Relaxed structures: amorphous Sn54Ge26W20 oxide

A learned potential made each cell by melting and quenching, and DFT then relaxed it at 0 K.

A cell of the glass, with its volume free (Ge8O68Sn17W6), relaxed in r2SCAN+rVV10:
99
Lattice="11.0272 0 0 0 11.0272 0 0 0 11.0272" pbc="T T T"
W 8.082 2.049 0.138
O 9.708 2.871 0.123
Sn 2.166 7.321 0.145
O 4.006 8.526 0.074
W 4.017 4.376 0.266
O 9.354 9.21 0.339
O 6.944 7.419 0.351
Ge 10.655 4.462 0.616
O 0.857 8.695 0.743
O 6.438 9.858 0.695
Sn 7.115 5.408 0.783
O 7.174 3.4 0.913
O 0.839 5.898 0.986
O 9.169 5.326 1.278
O 7.965 0.911 1.41
Sn 4.539 10.288 1.372
O 2.844 3.943 1.559
O 5.115 5.021 1.735
Ge 10.566 8.956 1.823
Sn 7.182 8.402 2.11
O 10.45 10.728 2.149
O 0.186 3.761 2.164
O 2.788 6.832 2.26
O 2.968 9.508 2.356
O 9.212 7.936 2.468
O 7.143 6.269 2.649
O 5.213 8.688 2.608
Sn 1.564 5.049 2.845
O 4.841 0.533 2.954
Sn 9.166 5.855 3.235
W 3.542 8.097 3.411
O 1.925 0.755 3.49
Ge 0.488 10.878 3.542
O 6.632 3.538 3.604
O 0.027 6.409 3.604
O 0.555 9.055 3.595
O 7.613 9.602 3.735
Sn 5.213 5.07 3.752
O 8.077 1.09 4.135
Sn 6.141 1.592 4.138
O 3.242 4.754 4.167
O 4.778 6.99 4.228
O 9.379 4.145 4.38
Sn 3.483 0.392 4.726
O 4.341 2.263 4.849
O 2.185 7.2 4.812
O 10.39 0.101 4.921
O 7.947 6.208 4.894
O 3.433 9.311 4.88
W 8.622 10.559 4.912
O 1.057 4.388 4.962
Sn 0.242 7.773 5.164
O 5.41 0.001 5.489
Sn 7.636 4.056 5.457
O 9.428 8.719 5.472
O 5.698 4.751 5.702
Ge 2.501 4.834 5.949
O 6.746 2.294 6.057
Sn 10.53 4.4 6.22
Ge 8.344 7.351 6.18
O 2.258 0.505 6.25
O 10.132 6.524 6.297
O 6.867 8.337 6.3
Sn 3.22 7.889 6.495
O 7.934 10.769 6.54
Sn 4.982 2.994 6.72
O 3.034 3.382 6.828
O 3.532 5.996 6.806
O 1.329 8.685 6.781
O 8.832 3.888 7.02
Sn 5.988 9.934 7.041
O 1.097 5.164 7.413
O 0.31 2.739 7.504
O 7.791 6.271 7.519
O 4.234 9.113 7.553
Sn 2.12 1.583 7.853
O 4.347 1.542 8.101
O 5.917 4.089 8.152
Ge 1.246 9.325 8.48
O 10.469 9.3 8.636
Ge 0.878 3.965 8.752
W 6.642 5.613 8.755
O 5.637 7.156 8.788
O 1.629 10.945 8.901
O 5.76 10.481 9.008
O 7.714 8.955 9.11
O 1.899 7.928 9.259
O 2.066 2.88 9.421
Ge 5.097 1.149 9.69
W 9.134 9.823 9.73
O 8.991 0.545 9.847
O 6.741 1.766 9.857
O 10.904 4.786 9.888
O 7.98 5.272 9.897
Sn 5.781 8.647 10.124
O 3.009 5.594 10.393
O 4.471 2.866 10.503
O 5.589 5.26 10.467
O 4.078 0.414 10.897

A cell of the glass, with its volume free (Ge8O68Sn17W6), relaxed in r2SCAN+rVV10:
99
Lattice="11.1408 0 0 0 11.1408 0 0 0 11.1408" pbc="T T T"
Sn 5.012 5.93 0.148
O 9.068 10.663 0.158
O 3.648 4.459 0.609
Sn 3.581 2.361 0.884
Ge 8.038 4.296 0.947
O 0.64 5.178 1.039
O 6.408 10.364 1.042
O 9.778 2.63 1.051
Ge 0.264 3.341 1.128
W 4.595 10.209 1.118
O 6.651 5.455 1.21
O 3.717 6.777 1.634
W 0.423 9.912 1.566
O 3.682 0.463 1.701
O 1.908 3.033 1.817
Sn 2.398 5.209 2.094
O 10.29 8.883 2.068
O 0.12 0.357 2.166
O 2.013 9.28 2.233
O 7.765 8.028 2.526
O 4.543 9.087 2.489
O 4.741 2.958 2.613
O 8.398 4.455 2.665
O 11.018 3.765 2.914
Ge 3.069 7.963 2.916
Sn 7.454 6.182 3.247
O 1.631 6.758 3.197
O 2.35 1.059 3.846
O 5.67 5.592 3.84
O 3.221 4.867 3.9
Ge 8.273 8.892 4.025
O 7.424 10.43 4.007
W 4.921 3.875 4.124
O 9.441 6.245 4.088
W 10.359 4.696 4.277
O 3.526 7.838 4.589
O 9.81 9.164 4.724
O 6.528 3.333 4.78
O 7.367 7.644 5.046
O 9.366 3.598 5.221
O 0.679 5 5.241
O 1.137 9.961 5.2
W 1.575 0.563 5.281
O 5.447 0.817 5.285
Sn 2.306 6.391 5.29
Ge 7.028 0.15 5.477
O 0.064 1.552 5.52
O 3.96 3.165 5.51
O 8.175 1.334 6.13
O 7.565 5.386 6.339
Sn 7.739 3.314 6.443
O 0.999 7.378 6.373
Sn 10.923 8.9 6.369
O 2.79 0.66 6.625
O 3.68 5.748 6.622
Sn 4.476 1.718 6.775
O 7.003 10.142 6.83
W 7.565 7.079 6.912
O 9.164 7.855 7.035
O 10.289 10.712 7.314
Sn 10.289 1.629 7.364
O 5.923 7.702 7.441
O 6.038 3.172 7.522
O 0.961 2.316 7.848
O 9.11 3.131 7.881
O 5.362 0.759 8.275
Sn 4.003 4.883 8.306
O 3.279 9.029 8.33
O 3.66 2.836 8.377
Ge 6.866 10.839 8.446
O 0.276 8.838 8.502
O 7.684 6.443 8.758
O 10.492 6.135 8.965
O 2.142 4.615 9.085
Sn 4.947 8.295 9.082
O 8.238 9.688 9.054
Ge 1.835 2.765 9.249
O 7.535 1.159 9.321
O 10.301 1.028 9.45
Sn 10.16 10.146 9.354
Sn 5.906 2.479 9.487
O 4.028 6.565 9.567
O 5.452 4.484 9.738
Sn 1.911 8.755 9.676
O 5.947 9.91 9.67
Ge 9.029 6.457 9.848
Sn 0.733 5.51 10.178
O 0.413 3.436 10.406
O 2.406 1.713 10.513
Sn 8.918 1.488 10.814
O 1.562 7.201 10.763
O 6.03 7.701 10.824
O 9.14 7.958 10.763
O 0.642 9.98 10.791
Sn 7.568 9.163 11.025
O 3.618 9.381 10.981
O 5.141 1.636 11.07
O 7.482 2.936 11.103
O 9.148 5.18 11.059

A cell of the glass, with its volume free (Ge8O69Sn16W7), relaxed in r2SCAN+rVV10:
100
Lattice="11.4129 0 0 0 11.4129 0 0 0 11.4129" pbc="T T T"
O 10.848 0.626 0.047
O 8.585 5.531 0.087
O 2.47 11.04 0.192
O 1.869 2.398 0.296
Sn 1.521 4.332 0.264
Sn 8.753 0.413 0.533
W 9.621 3.999 0.574
O 6.815 0.447 0.709
O 3.692 4.487 0.7
W 8.548 7.203 0.93
O 5.922 5.335 0.97
Sn 3.357 1.348 1.123
O 10.291 7.632 1.114
O 9.052 9.93 1.317
O 1.486 5.907 1.389
O 11.154 3.378 1.651
O 0.236 10.624 1.838
O 8.421 3.516 1.896
O 4.769 2.606 2
O 4.502 0.073 2.243
Sn 0.071 1.496 2.164
O 9.502 1.102 2.26
W 5.142 4.364 2.281
Ge 6.279 0.342 2.354
O 9.779 5.541 2.457
O 7.55 7.47 2.465
O 2.01 1.245 2.632
Sn 0.109 6.545 2.584
Ge 10.176 9.865 2.669
O 3.913 5.288 3.216
O 6.338 10.178 3.194
O 4.613 8.29 3.41
O 11.129 8.469 3.403
O 7.02 1.406 3.468
O 6.487 4.377 3.45
O 2.313 10.075 3.499
O 1.834 7.292 3.629
Sn 8.587 4.358 3.692
Sn 4.29 10.289 3.985
O 11.317 1.179 4.149
Sn 6.629 8.386 4.055
O 9.486 10.528 4.092
O 0.532 5.105 4.158
Sn 8.826 0.999 4.334
Ge 1.358 8.854 4.344
Sn 3.714 6.841 4.479
Sn 1.712 0.584 4.704
O 9.224 2.878 4.747
O 2.181 2.809 4.772
O 8.48 5.79 5.01
O 5.796 6.767 5.132
O 3.607 0.316 5.162
O 8.218 8.498 5.172
W 1.472 4.271 5.419
O 0.637 10.071 5.401
O 5.467 9.611 5.548
O 2.884 5.49 5.719
O 2.763 8.321 5.676
O 7.888 0.411 5.973
Ge 7.135 5.992 6.087
O 0.099 3.614 6.436
O 6.505 4.471 6.593
O 1.128 0.7 6.742
Ge 8.488 8.536 6.892
O 10.139 8.823 7.314
Sn 0.066 10.313 7.331
O 2.296 3.844 7.411
O 7.71 7.007 7.411
Ge 2.739 8.225 7.493
Sn 5.451 9.895 7.506
O 10.096 0.358 7.798
Sn 0.967 2.349 7.802
O 7.487 9.719 7.782
Sn 7.975 0.495 7.905
O 4.431 8.239 7.937
O 2.077 6.666 7.984
O 4.835 2.475 8.109
O 1.549 9.282 8.085
O 3.752 10.863 8.225
Sn 6.434 3.653 8.341
Ge 2.959 5.214 8.269
O 7.928 2.425 8.371
O 6.023 0.195 8.476
O 4.681 5.209 8.613
W 4.166 1.051 9.007
O 2.47 1.636 8.99
O 11.141 2.403 9.287
Ge 10.471 0.82 9.592
O 0.294 10.88 9.559
O 8.816 0.174 9.922
O 2.731 4.884 10.027
O 6.243 4.268 10.209
W 4.689 5.253 10.68
O 4.711 6.949 10.735
O 4.478 1.197 10.775
O 11.068 4.67 10.972
O 9.137 2.55 11.098
O 7.882 8.116 11.069
O 0.901 8.769 11.216
W 0.815 10.453 11.393

A cell of the glass, with its volume free (Ge8O68Sn17W6), relaxed in r2SCAN+rVV10:
99
Lattice="10.9597 0 0 0 10.9597 0 0 0 10.9597" pbc="T T T"
Sn 8.811 4.114 0.073
O 2.818 6.692 0.232
O 4.351 1.536 0.27
Ge 2.532 4.912 0.298
O 0.14 7.499 0.287
O 7.886 8.595 0.282
O 5.075 7.627 0.961
O 7.032 4.362 1.094
O 10.269 4.676 1.148
W 5.865 5.965 1.105
Sn 10.894 9.259 1.434
O 8.838 2.34 1.583
O 3.137 9.691 1.811
O 1.675 5.049 1.866
W 4.206 1.88 2.018
Sn 0.025 6.31 1.952
O 3.432 3.396 2.112
O 7.123 6.728 2.149
Sn 7.954 8.73 2.321
O 0.802 10.93 2.262
O 4.786 5.344 2.361
O 9.64 7.81 2.408
O 9.265 10.324 2.397
O 1.181 7.969 2.64
Sn 4.654 8.703 2.566
O 5.855 2.086 2.706
O 6.356 9.672 2.759
Sn 10.062 1.206 2.911
Sn 7.532 3.153 2.89
O 3.189 0.996 3.243
O 0.52 2.547 3.174
Ge 2.309 10.435 3.193
O 8.844 4.519 3.503
Sn 1.35 4.196 3.844
O 0.061 5.903 3.98
O 8.332 1.667 4.142
O 4.842 7.277 4.07
O 2.549 5.857 4.214
O 6.406 4.476 4.274
O 4.059 9.716 4.287
Sn 4.431 5.188 4.408
O 1.525 9.659 4.554
Sn 1.267 7.493 4.653
O 3.244 3.522 4.832
Ge 7.997 5.25 4.835
O 10.293 0.282 5.011
O 8.212 6.975 5.053
Ge 4.228 8.36 5.412
O 0.672 3.88 5.768
Sn 8.582 0.63 5.875
O 1.944 1.096 5.879
O 2.769 7.678 6.02
O 10.877 8.424 5.963
O 5.165 5.704 6.247
O 8.37 4.432 6.33
Sn 0.768 10.492 6.251
O 5.628 8.458 6.437
O 8.141 9.52 6.446
Sn 2.315 2.848 6.602
Sn 9.16 7.656 6.691
O 6.821 0.61 6.847
Sn 10.106 3.971 7.178
O 8.845 2.1 7.319
Ge 6.438 9.799 7.279
O 2.345 9.829 7.386
O 10.325 6.024 7.473
O 7.381 6.703 7.813
O 3.447 3.859 7.853
W 5.687 5.939 7.933
O 10.628 10.872 7.912
O 0.767 2.882 7.991
O 4.885 10.423 7.972
O 5.928 4.346 8.544
W 7.397 1.717 8.634
O 3.074 1.35 8.661
O 4.228 6.737 8.651
O 9.393 8.12 8.72
O 5.615 1.826 8.848
O 1.51 7.611 8.759
O 6.865 8.983 8.822
W 3.221 10.493 8.755
O 9.982 4.005 9.303
O 7.917 0.302 9.429
Sn 10.858 6.634 9.403
Sn 4.089 2.952 9.526
Ge 0.064 0.11 9.638
Ge 0.661 3.237 9.731
Ge 2.971 7.524 9.685
W 7.793 7.691 9.725
O 7.766 2.982 9.821
O 3.768 9.075 9.895
O 1.718 10.52 9.939
O 1.15 5.069 9.954
O 8.923 6.161 10.189
O 6.421 6.444 10.161
O 10.862 1.734 10.341
O 2.255 3.115 10.633
O 10.154 10.057 10.741
O 4.316 4.599 10.798

A cell of the glass, with its volume free (Ge8O68Sn17W6), relaxed in r2SCAN+rVV10:
99
Lattice="10.8613 0 0 0 10.8613 0 0 0 10.8613" pbc="T T T"
O 0.76 6.582 0.021
O 5.125 5.327 0.237
Sn 10.049 9.766 0.231
O 7.245 1.838 0.361
Ge 3.126 0.105 0.497
O 3.991 9.44 0.509
O 10.723 2.772 0.653
O 9.192 7.95 0.706
O 6.085 7.638 0.834
O 8.059 10.173 0.89
O 2.99 6.888 1.096
O 0.807 9.086 1.426
O 10.363 0.404 1.577
O 9.849 5.475 1.782
Ge 5.204 4.917 1.926
Sn 4.343 8.08 1.937
Sn 7.564 8.467 1.866
O 2.518 0.363 2.143
Sn 8.303 0.952 2.054
O 3.979 3.688 2.065
Sn 1.189 6.929 2.058
Ge 0.913 10.57 2.435
Sn 10.605 3.761 2.534
O 6.73 4.376 2.564
O 1.435 5.017 2.746
O 6.552 1.169 2.939
O 8.925 2.627 2.881
O 4.923 6.364 3.004
O 5.84 8.925 3.04
O 1.108 2.453 3.185
O 2.709 8.15 3.269
O 7.827 7.17 3.423
O 0.007 7.661 3.463
O 8.643 10.329 3.521
Sn 2.79 3.41 3.597
Sn 6.642 2.883 3.834
O 0.424 10.472 4.103
Sn 9.534 6.531 4.218
O 9.935 4.621 4.442
Sn 5.995 7.407 4.501
O 4.755 3.056 4.557
Ge 9.417 0.025 4.959
O 2.919 4.745 5.072
Ge 2.776 8.112 5.068
O 10.29 1.6 5.295
O 2.54 1.897 5.353
O 5.256 0.593 5.468
O 7.699 3.294 5.458
O 6.573 5.781 5.525
O 7.022 8.792 5.507
O 4.354 7.575 5.584
O 2.644 9.731 5.642
O 1.697 6.834 5.699
Sn 1.347 0.359 5.755
Ge 6.363 10.29 6.015
O 7.925 0.397 6.102
Sn 9.626 3.37 6.065
O 9.552 7.376 6.067
Sn 4.298 2.149 6.334
O 10.21 10.173 6.401
O 0.532 4.297 6.644
W 2.06 5.195 6.608
W 6.844 4.758 6.983
O 5.829 3.306 7.082
O 8.624 4.722 7.28
O 3.224 3.86 7.411
O 0.962 8.526 7.484
O 5.547 9.721 7.531
W 10.027 8.253 7.611
O 1.358 0.455 7.709
O 9.699 2.294 7.834
Sn 8.898 0.459 7.959
O 4.137 1.434 8.218
O 2.145 6.127 8.19
O 8.609 9.354 8.182
O 6.226 5.651 8.392
O 7.119 1.268 8.536
Ge 1.583 9.927 8.732
O 9.77 6.931 8.76
O 3.226 9.261 8.787
W 5.06 9.078 9.127
O 1.32 2.525 9.164
Sn 3.361 2.947 9.296
O 6.581 8.072 9.29
O 10.843 9.284 9.373
O 9.998 4.327 9.578
O 4.423 7.214 9.579
O 5.44 3.218 9.658
O 9.694 0.824 9.843
W 10.54 2.632 9.755
W 6.04 1.569 9.959
O 5.72 10.526 10.031
Sn 2.699 6.22 10.104
Ge 6.19 6.454 10.167
O 1.731 0.003 10.314
O 2.658 4.321 10.449
O 7.724 5.708 10.576
Sn 9.627 6.071 10.684
O 4.094 1.496 10.842

A cell of the glass, with its volume free (Ge8O68Sn17W6), relaxed in r2SCAN+rVV10:
99
Lattice="10.9913 0 0 0 10.9913 0 0 0 10.9913" pbc="T T T"
O 0.481 3.004 0.107
O 7.009 8.359 0.315
O 0.169 0.169 0.373
Sn 2.742 7.386 0.368
O 8.322 0.415 0.515
Ge 6.977 3.816 0.644
O 7.003 5.532 0.645
O 4.406 8.547 0.602
O 5.787 10.975 0.946
Sn 3.149 4.27 1.024
Sn 9.979 1.657 1.06
O 5.503 3.009 1.051
O 10.168 5.107 1.133
O 4.111 6.038 1.124
Sn 5.863 7.069 1.227
O 3.061 2.383 1.544
O 8.314 3.017 1.488
W 7.178 0.055 2.123
O 2.158 7.764 2.286
O 1.739 4.697 2.476
O 10.61 2.781 2.621
W 10.949 4.804 2.613
O 1.655 10.436 2.723
O 8.919 0.806 2.816
Sn 4.611 2.325 2.813
O 7.151 9.576 3.035
O 4.472 4.326 3.052
O 6.352 1.305 3.151
O 5.853 6.948 3.193
O 10.745 6.483 3.333
W 2.18 9.04 3.547
Sn 8.736 2.69 3.58
O 4.014 9.094 3.93
O 7.268 3.913 3.988
Ge 4.864 5.767 3.987
O 3.547 1.305 4.148
O 9.874 4.335 4.271
O 3.33 6.427 4.644
O 8.551 7.688 4.673
O 0.882 8.389 4.759
Sn 10.284 6.914 5.199
Ge 2.674 2.094 5.428
O 0.959 2.338 5.417
O 3.336 3.719 5.425
O 9.163 2.137 5.518
O 5.799 2.296 5.478
O 5.597 5.319 5.539
O 2.498 10.218 5.476
Ge 6.561 3.856 5.587
O 0.949 5.322 5.682
Ge 4.13 9.33 5.734
Ge 2.681 5.263 5.793
Sn 7.279 8.669 5.758
O 8.198 10.494 5.795
O 5.403 7.917 5.999
Sn 10.624 3.699 6.067
O 5.478 10.403 6.172
O 10.85 10.803 6.179
W 9.339 0.579 6.687
O 9.681 5.502 6.67
Sn 1.203 9.249 6.691
O 10.63 8.005 6.919
O 3.336 1.457 6.988
O 3.166 8.413 7.019
Sn 5.494 1.2 7.091
O 7.461 4.058 7.097
O 3.371 5.536 7.416
O 7.895 7.989 7.487
O 7.448 1.36 7.653
O 10.34 2.36 7.659
Sn 4.618 7.101 7.846
O 5.067 3.122 8.013
O 1.643 3.784 8.412
Sn 10.195 6.542 8.362
O 9.401 10.93 8.384
Ge 6.399 4.188 8.505
O 1.139 6.524 8.476
O 1.159 10.014 8.522
O 6.054 5.891 8.72
Sn 3.341 2.289 8.91
O 5.436 8.567 8.903
O 4.795 0.749 9.042
Ge 2.362 5.423 9.144
O 10.26 4.616 9.229
O 1.574 1.44 9.399
W 0.102 3.053 9.351
Sn 7.49 8.259 9.385
Sn 7.983 0.962 9.541
O 3.481 6.833 9.518
O 6.982 10.268 9.501
O 9.225 7.402 9.787
O 7.17 3.294 9.876
O 3.545 4.001 9.984
O 9.578 2.027 10.052
W 1.425 10.492 10.247
Sn 5.07 10.032 10.312
O 3.139 10.724 10.677
O 1.374 8.768 10.824
O 1.809 5.574 10.941
